Relaxed crystal structures

Rh2CrGe (I4/mmm), relaxed in r2SCAN:
{"group": "I4/mmm", "cell": {"a": 3.938, "c": 7.016}, "sites": [["Cr", "2a", 0, 0, 0], ["Ge", "2b", 0, 0, 0.5], ["Rh", "4d", 0, 0.5, 0.25]]}
